Relaxed point defects in Cu2HgSnSe2S2 (C2)

Each is one defect in a periodic cell, named by the atoms that it adds and removes. Nearby atoms may have rearranged, and its site needn't be the most stable one. Unless it was free, the lattice is the bulk crystal's, which may come from another functional.

One interstitial Na atom (Cu12Hg6NaS12Se12Sn6, charge -1), loosely relaxed in r2SCAN:
49
Lattice="3.6998 -8.5722 5.1185 3.6998 8.5722 5.1185 -5.1469 0 10.2438" pbc="T T T"
S 0.709 1.495 2.002
Cu 1.364 -2.919 3.738
Cu 1.399 2.708 3.874
Se -0.345 -1.314 4.497
Hg 3.569 5.652 5.236
Se 1.664 -4.127 5.816
Se 1.698 1.314 5.771
Cu -0.265 0.054 6.514
Na 4.289 -4.227 6.995
S 4.905 -1.544 7.085
S -1.922 1.514 7.102
S 4.43 4.2 7.191
Sn 2.468 -8.462 7.669
Sn -3.777 0.029 7.65
Sn 2.446 2.838 7.693
Sn 2.273 -2.187 7.904
S 0.453 4.188 8.212
S -0.189 -1.348 8.271
Cu 4.958 -0.103 8.81
Cu -1.296 2.844 8.821
Cu -1.572 -2.979 8.892
Se 3.312 -4.229 9.654
Se -3.239 -1.363 9.737
Se 3.246 1.424 9.681
Hg 1.178 -5.608 10.115
Hg 1.052 -0.107 10.123
Hg 1.395 5.566 10.17
Se -1.004 1.484 10.818
Se -1.013 -4.259 10.851
Se 5.222 -1.351 10.88
Cu 3.664 2.866 11.641
Cu 3.524 -2.939 11.68
Cu -2.785 0.038 11.68
S 1.865 -1.475 12.242
S 1.886 4.171 12.285
Sn -0.146 -2.768 12.763
Sn -0.093 2.825 12.78
S -2.158 -1.462 13.291
S 4.149 1.397 13.304
S -2.048 4.174 13.36
Cu 2.451 -0.006 13.869
Se 0.674 -4.215 14.745
Se 0.687 1.424 14.741
Hg -1.665 -5.705 14.964
Hg -1.31 -0.289 15.463
Se 3.052 -1.365 15.817
Cu 0.938 2.799 16.728
Cu 1.496 -2.885 16.756
S 1.515 1.265 18.307

One interstitial Na atom (Cu12Hg6NaS12Se12Sn6, atomic moments summing to 0.8 μB), loosely relaxed in r2SCAN:
49
Lattice="3.6998 -8.5722 5.1185 3.6998 8.5722 5.1185 -5.1469 0 10.2438" pbc="T T T"
S 0.643 1.372 1.962
Cu 0.927 2.921 3.647
Cu 1.311 -2.793 3.655
Se -0.442 -1.338 4.519
Hg 3.614 5.542 5.055
Hg 3.853 -0.055 5.522
Se 1.726 -4.172 5.635
Se 1.612 1.524 5.702
Cu -0.143 0.023 6.51
S -1.873 1.371 7.131
S 4.44 4.271 7.161
S 4.499 -1.6 7.307
Sn 2.375 -2.806 7.699
Sn 2.428 2.967 7.683
S 0.489 -1.346 8.206
S 0.402 4.241 8.206
Cu -1.157 -2.787 8.809
Cu -1.275 2.811 8.795
Cu 5.027 -0.011 8.853
Se -3.102 -1.491 9.543
Se 3.271 1.488 9.618
Se 3.042 -4.205 9.729
Hg 0.961 -5.813 10.27
Hg 1.112 0.075 10.312
Hg 1.146 5.69 10.255
Se -1.038 -4.163 10.82
Se 5.292 -1.394 10.836
Se -1.037 1.477 10.794
Cu -2.898 -0.161 11.475
Cu 3.757 2.825 11.579
Cu 3.541 -2.852 11.701
S 2.276 4.405 12.178
S 1.845 -1.445 12.267
Sn 0.038 3.272 12.602
Sn -0.181 -2.735 12.769
Sn 6.071 0.036 12.794
S -2.143 -1.379 13.336
S 4.082 1.374 13.285
S -2.36 4.176 13.336
Na -2.033 1.387 13.478
Cu 2.334 0.034 13.918
Se 0.71 -4.195 14.702
Se 0.603 1.546 14.681
Hg -1.374 -5.717 15.23
Se 2.702 -1.383 15.899
Cu 0.933 2.836 16.712
Cu 1.033 -2.95 16.76
Sn 3.523 0.038 17.877
S 1.534 1.386 18.387

One interstitial Na atom (Cu24Hg12NaS24Se24Sn12, charge +1), relaxed in r2SCAN:
97
Lattice="1.1263 8.5722 10.2404 -1.1263 8.5722 -10.2404 -12.5464 5.7148 0.0069" pbc="T T T"
Cu -11.534 14.025 -8.926
Cu -5.001 11.412 -8.804
S -6.681 12.815 -8.196
S -13.034 15.648 -8.242
Sn -2.464 8.592 -7.663
Sn -8.688 11.499 -7.68
S -4.444 9.946 -7.157
S -10.688 12.825 -7.111
Na -10.608 15.567 -6.969
Cu -6.137 8.545 -6.554
Cu -12.394 11.426 -6.543
Se -1.596 7.195 -5.698
Se -7.873 10.057 -5.715
Hg -3.756 11.363 -5.107
Hg -9.966 14.068 -4.712
Se -5.817 7.196 -4.533
Se -12.078 10.057 -4.527
Se -5.825 12.935 -4.544
Se -12.077 15.774 -4.512
Cu -1.274 8.546 -3.676
Cu -7.471 11.348 -3.688
Cu -7.554 17.096 -3.73
Cu -1.262 14.317 -3.646
S -2.972 4.226 -3.079
S -9.247 7.093 -3.085
S -2.973 9.942 -3.09
S -2.986 15.686 -3.095
S -9.232 18.508 -3.109
S -9.16 12.662 -2.885
Sn -4.962 8.6 -2.56
Sn -4.981 14.355 -2.578
Sn -11.284 11.418 -2.501
Sn -11.24 17.218 -2.543
S -0.712 7.084 -2.027
S -6.971 9.902 -2.018
S -0.715 12.804 -2.049
S -6.992 15.663 -2.047
Cu -2.411 11.409 -1.452
Cu -2.414 5.691 -1.433
Cu -8.679 8.518 -1.407
Cu -8.646 14.27 -1.344
Se -4.148 7.194 -0.579
Se -4.129 12.939 -0.615
Se -10.413 15.776 -0.585
Se -10.429 10.012 -0.549
Hg -0.047 2.853 -0.076
Hg -6.262 11.475 -0.103
Hg -6.263 5.676 -0.004
Hg -12.505 14.244 0.008
Hg -0.032 14.221 0.023
Hg -6.276 17.107 -0.008
Se -2.131 4.334 0.595
Se -8.347 7.217 0.627
Se -2.055 10.073 0.564
Se -8.386 12.881 0.649
Se -2.113 15.778 0.574
Se -8.379 18.631 0.601
Cu -3.775 8.573 1.41
Cu -3.85 14.281 1.419
Cu -10.111 17.126 1.445
Cu -10.132 11.365 1.475
S -5.391 10.074 1.981
S -11.819 12.788 2.036
S -5.556 15.66 2.028
S -11.804 18.526 2.048
Sn -1.304 5.788 2.54
Sn -7.364 8.795 2.458
Sn -1.267 11.494 2.555
Sn -7.548 14.339 2.587
S -3.304 7.103 3.078
S -9.546 9.882 3.091
S -3.253 12.845 3.076
S -9.563 15.656 3.086
Cu -5.031 5.736 3.682
Cu -11.528 8.65 3.674
Cu -4.931 11.463 3.719
Cu -11.263 14.262 3.674
Se -6.806 7.215 4.476
Se -0.453 10.055 4.513
Se -6.728 12.904 4.546
Se -0.565 4.409 4.579
Hg -2.567 8.551 5.098
Hg -8.85 11.384 5.101
Hg -8.845 17.101 5.117
Hg -2.582 14.247 5.15
Se -4.68 10.051 5.704
Se -10.947 12.912 5.692
Cu -0.152 11.411 6.529
Cu -6.426 14.266 6.559
Sn -3.853 11.477 7.676
Sn -10.136 14.352 7.655
S 0.391 9.941 8.18
S -5.85 12.809 8.207
Cu -1.311 8.565 8.802
Cu -7.495 11.357 8.788
Se -9.312 12.824 9.553
Se -3.043 10.061 9.656
